Relaxed structures: Sb4Te2Se

One point defect at a time was put into Sb4Te2Se: Sb vacancy (site 4 of 4); Te vacancy (site 1 of 2). The perfect cell has 42 atoms. Its lattice was held, and the atoms relaxed.

Sb4Te2Se (C2/m), relaxed in r2SCAN+D3(BJ):
{"group": "C2/m", "cell": {"a": 7.332, "b": 4.233, "c": 27.986, "beta": 95.01}, "sites": [["Sb", "4i", 0.0328, 0, 0.0987], ["Sb", "4i", 0.0384, 0.5, 0.616], ["Sb", "4i", 0.1812, 0.5, 0.0433], ["Sb", "4i", 0.2475, 0, 0.7421], ["Se", "4i", 0.1069, 0, 0.3208], ["Te", "4i", 0.1012, 0.5, 0.8036], ["Te", "4i", 0.1849, 0, 0.5548]]}

Sb4Te2Se (C2/m), relaxed in rVV10:
{"group": "C2/m", "cell": {"a": 7.514, "b": 4.338, "c": 27.981, "beta": 95.14}, "sites": [["Sb", "4i", 0.0336, 0, 0.101], ["Sb", "4i", 0.0373, 0.5, 0.6132], ["Sb", "4i", 0.1818, 0.5, 0.0448], ["Sb", "4i", 0.2475, 0, 0.7423], ["Se", "4i", 0.1075, 0, 0.322], ["Te", "4i", 0.1014, 0.5, 0.8047], ["Te", "4i", 0.1835, 0, 0.5511]]}

A neutral Sb vacancy (site 4 of 4) in Sb4Te2Se (C2/m), 42-atom cell, relaxed in r2SCAN+D3(BJ):
41
Lattice="0 7.3321 0 6.3498 -3.666 0 -2.1166 -1.222 -27.8788" pbc="T T T"
Sb 0.009 0.001 -26.448
Sb 4.239 0.008 -26.448
Sb 2.115 3.665 -26.445
Sb 2.146 -1.232 -24.879
Sb -0.018 2.434 -24.87
Sb 4.239 2.474 -24.879
Te 4.221 -2.451 -22.506
Te 2.116 1.226 -22.443
Te 0.003 4.885 -22.443
Sb 0.03 -0.006 -20.598
Sb 4.243 0.029 -20.598
Sb 2.089 3.65 -20.631
Se 2.075 -1.18 -19.055
Se 0.01 2.45 -19.054
Se 4.249 2.386 -19.055
Sb 2.131 1.236 -16.997
Sb 0.019 4.894 -16.997
Te 0.009 0.007 -15.538
Te 4.244 0.005 -15.538
Te 2.087 3.649 -15.474
Te 2.127 -1.229 -12.573
Te -0.013 2.436 -12.575
Te 4.233 2.457 -12.573
Sb 4.231 -2.445 -10.868
Sb 2.113 1.222 -10.865
Sb -0.002 4.885 -10.865
Se 0.018 -0.014 -9.021
Se 4.23 0.022 -9.021
Se 2.101 3.657 -9.021
Sb 2.116 -1.224 -7.292
Sb -0.004 2.442 -7.294
Sb 4.231 2.445 -7.292
Te 4.232 -2.445 -5.542
Te 2.116 1.221 -5.549
Te -0.001 4.888 -5.549
Sb -0.004 0.006 -2.712
Sb 4.236 -0.007 -2.712
Sb 2.11 3.662 -2.708
Sb 2.112 -1.221 -1.153
Sb 4.232 2.439 -1.153
Sb -0.003 2.442 -1.126

A neutral Sb vacancy (site 4 of 4) in Sb4Te2Se (C2/m), 42-atom cell, relaxed in rVV10:
41
Lattice="0 7.514 0 6.5073 -3.757 0 -2.1691 -1.2523 -27.8691" pbc="T T T"
Sb 0.008 -0.003 -26.472
Sb 4.34 0.008 -26.472
Sb 2.174 3.76 -26.482
Sb 2.195 -1.266 -24.882
Sb -0.008 2.5 -24.89
Sb 4.34 2.534 -24.882
Te 4.322 -2.514 -22.458
Te 2.162 1.256 -22.387
Te -0.001 5.002 -22.387
Sb 2.14 3.74 -20.562
Sb 0.026 -0.003 -20.523
Sb 4.348 0.024 -20.523
Se 2.109 -1.21 -18.934
Se 4.345 2.432 -18.934
Se 0.019 2.515 -18.936
Sb 2.182 1.251 -16.878
Sb 0.005 5.021 -16.878
Te 4.347 -0.073 -15.387
Te -0.059 0.044 -15.387
Te 2.226 3.79 -15.367
Te 2.161 -1.25 -12.666
Te 0.009 2.51 -12.665
Te 4.336 2.497 -12.666
Sb 4.337 -2.505 -10.953
Sb 2.168 1.254 -10.926
Sb 0.001 5.008 -10.926
Se 0.012 -0.009 -9.041
Se 4.336 0.015 -9.041
Se 2.161 3.752 -9.048
Sb 2.171 -1.252 -7.289
Sb -0.005 2.502 -7.293
Sb 4.34 2.507 -7.289
Te 4.339 -2.504 -5.515
Te 2.169 1.252 -5.519
Te 0 5.009 -5.519
Sb -0.003 0.006 -2.826
Sb 4.342 -0.005 -2.826
Sb 2.166 3.755 -2.818
Sb 2.166 -1.248 -1.247
Sb -0.002 2.503 -1.222
Sb 4.34 2.5 -1.247

A neutral Te vacancy (site 1 of 2) in Sb4Te2Se (C2/m), 42-atom cell, relaxed in r2SCAN+D3(BJ):
41
Lattice="0 7.3321 0 6.3498 -3.666 0 -2.1166 -1.222 -27.8788" pbc="T T T"
Sb 0.031 0.018 -26.663
Sb 4.267 0.023 -26.66
Sb 2.154 3.684 -26.66
Sb 2.15 -1.2 -25.119
Sb 0.036 2.461 -25.119
Sb 4.267 2.464 -25.109
Te 4.245 -2.437 -22.36
Te 2.13 1.23 -22.362
Te 0.012 4.895 -22.36
Sb 0.021 0.012 -20.638
Sb 4.245 -0.003 -20.643
Sb 2.12 3.678 -20.643
Se 2.124 -1.218 -18.905
Se 0.007 2.448 -18.905
Se 4.247 2.452 -18.871
Sb 4.242 -2.45 -17.114
Sb 2.128 1.229 -17.125
Sb -0.001 4.898 -17.114
Te -0.009 -0.005 -15.419
Te 4.233 0.033 -15.417
Te 2.145 3.649 -15.417
Te 2.076 -1.299 -12.39
Te -0.087 2.448 -12.39
Sb 4.267 -2.688 -10.871
Sb -0.194 5.039 -10.871
Sb 2.016 1.164 -10.68
Se 0.131 0.075 -9.102
Se 4.188 -0.026 -8.934
Se 2.072 3.64 -8.934
Sb 4.089 2.361 -7.298
Sb 2.147 -1.299 -7.191
Sb -0.051 2.509 -7.191
Te 4.229 -2.467 -5.498
Te 2.09 1.207 -5.516
Te -0.022 4.896 -5.498
Sb 0.036 0.021 -2.753
Sb 4.272 0.019 -2.772
Sb 2.153 3.69 -2.772
Sb 2.16 -1.204 -1.219
Sb 0.038 2.472 -1.219
Sb 4.263 2.461 -1.22

A neutral Te vacancy (site 1 of 2) in Sb4Te2Se (C2/m), 42-atom cell, relaxed in rVV10:
41
Lattice="0 7.514 0 6.5073 -3.757 0 -2.1691 -1.2523 -27.8691" pbc="T T T"
Sb 0.029 0.017 -26.614
Sb 4.368 0.019 -26.608
Sb 2.201 3.773 -26.608
Sb 2.198 -1.23 -25.044
Sb 0.034 2.518 -25.044
Sb 4.37 2.523 -25.035
Te 4.347 -2.502 -22.379
Te 2.179 1.258 -22.384
Te 0.006 5.015 -22.379
Sb 0.014 0.008 -20.63
Sb 4.346 -0.003 -20.638
Sb 2.17 3.765 -20.638
Se 2.173 -1.252 -18.86
Se 0.002 2.508 -18.86
Se 4.348 2.51 -18.831
Sb 4.339 -2.51 -17.024
Sb 2.168 1.252 -17.039
Sb -0.004 5.012 -17.024
Te -0.022 -0.013 -15.306
Te 4.329 0.042 -15.306
Te 2.201 3.728 -15.306
Te 2.137 -1.321 -12.483
Te -0.075 2.511 -12.483
Sb 4.346 -2.739 -10.935
Sb -0.199 5.133 -10.935
Sb 2.075 1.198 -10.755
Se 0.125 0.072 -9.125
Se 4.317 -0.021 -8.988
Se 2.14 3.749 -8.988
Sb 4.214 2.433 -7.296
Sb 2.198 -1.313 -7.201
Sb -0.038 2.56 -7.201
Te 4.348 -2.523 -5.485
Te 2.151 1.242 -5.486
Te -0.011 5.027 -5.485
Sb 0.038 0.022 -2.83
Sb 4.379 0.018 -2.848
Sb 2.205 3.783 -2.848
Sb 2.214 -1.234 -1.27
Sb 0.039 2.535 -1.27
Sb 4.368 2.522 -1.274
